Relaxed structures: In0.75Ga0.25As/AlAs0.75Sb0.25 on In0.25Al0.75As(001)

Each layer is strained to the substrate's lattice, and an alloy is one quasirandom cell.

A superlattice of the two layers (Al24As42Ga5In19Sb6), relaxed in r2SCAN:
96
Lattice="8.1614 0 0 0 8.1614 0 0 0 35.9894" pbc="T T T"
In 0.035 0.003 0.732
Ga 4.082 3.996 0.73
In 8.16 4.076 0.689
In 4.051 0.086 0.782
As 2.139 4.066 2.213
As 6.023 4.053 2.202
As 6.128 0.01 2.305
As 2.039 -0.001 2.377
In 6.056 6.089 3.843
In 2.086 2.078 3.898
In 6.08 2.059 3.875
In 2.115 6.072 3.907
As 8.155 2.056 5.398
As 8.139 6.103 5.385
As 4.091 2.043 5.568
As 4.119 6.112 5.602
Ga 4.1 0.017 6.976
In 8.132 0.004 6.975
Ga 4.104 4.06 6.976
In 8.13 4.076 6.986
As 2.139 4.082 8.401
As 2.144 8.156 8.423
As 6.006 0.093 8.52
As 6.015 3.993 8.499
In 2.092 2.053 10.01
Ga 6.049 2.063 10.001
In 2.112 6.104 10.015
In 6.06 6.108 10.012
As 8.052 2.047 11.41
As 0.003 6.12 11.514
As 4.173 2.134 11.59
As 4.089 6.02 11.694
In 4.116 0.021 13.119
In 8.121 0.031 13.062
Ga 4.103 4.055 13.129
In 8.146 4.054 13.079
As 2.023 0.017 14.628
As 2.13 4.054 14.582
As 6.039 4.078 14.622
As 6.135 8.159 14.727
In 2.071 2.033 16.229
In 2.054 6.121 16.197
In 6.096 2.067 16.273
In 6.11 6.089 16.282
As 0.02 2.036 17.822
As 4.065 2.023 17.902
As 0.03 6.123 17.853
As 4.052 6.138 17.883
Al 0.002 0.023 19.226
Al 0.092 4.059 19.172
Al 3.985 4.085 19.221
Al 4.084 8.157 19.297
As 2.016 0.02 20.645
As 6.152 0.026 20.686
As 2.016 4.056 20.666
Sb 6.141 4.068 20.704
Al 1.952 6.127 21.998
Al 2.03 2.029 22.087
Al 6.131 1.944 22.237
Al 6.245 6.231 22.158
As 0.057 2.023 23.569
As 4.024 2.02 23.554
As 0.078 6.138 23.574
Sb 4.04 6.134 23.56
Al 0.122 0.005 24.981
Al 3.974 3.975 25.041
Al 0.104 4.075 24.962
Al 3.957 0.099 25.062
As 2.017 0.016 26.519
Sb 6.139 0.014 26.504
As 2.018 4.066 26.516
Sb 6.14 4.066 26.51
Al 2.024 2.025 27.925
Al 2.038 6.139 27.907
Al 6.137 2.037 28.135
Al 6.121 6.125 28.112
As 0.067 2.014 29.41
As 4.017 2.023 29.399
As 4.015 6.144 29.399
As 0.063 6.151 29.409
Al 0.123 4.069 30.733
Al 0.036 0.019 30.85
Al 4.046 0.004 30.837
Al 3.954 4.084 30.752
As 6.118 0.034 32.217
Sb 6.132 4.07 32.2
As 2.046 0.022 32.279
As 2.024 4.062 32.251
Al 1.965 6.114 33.609
Al 2.051 2.052 33.7
Al 6.213 6.224 33.666
Al 6.105 1.964 33.758
As 0.014 2.018 35.072
As 4.062 2.11 35.144
As 0.024 6.144 35.075
Sb 4.073 6.058 35.149
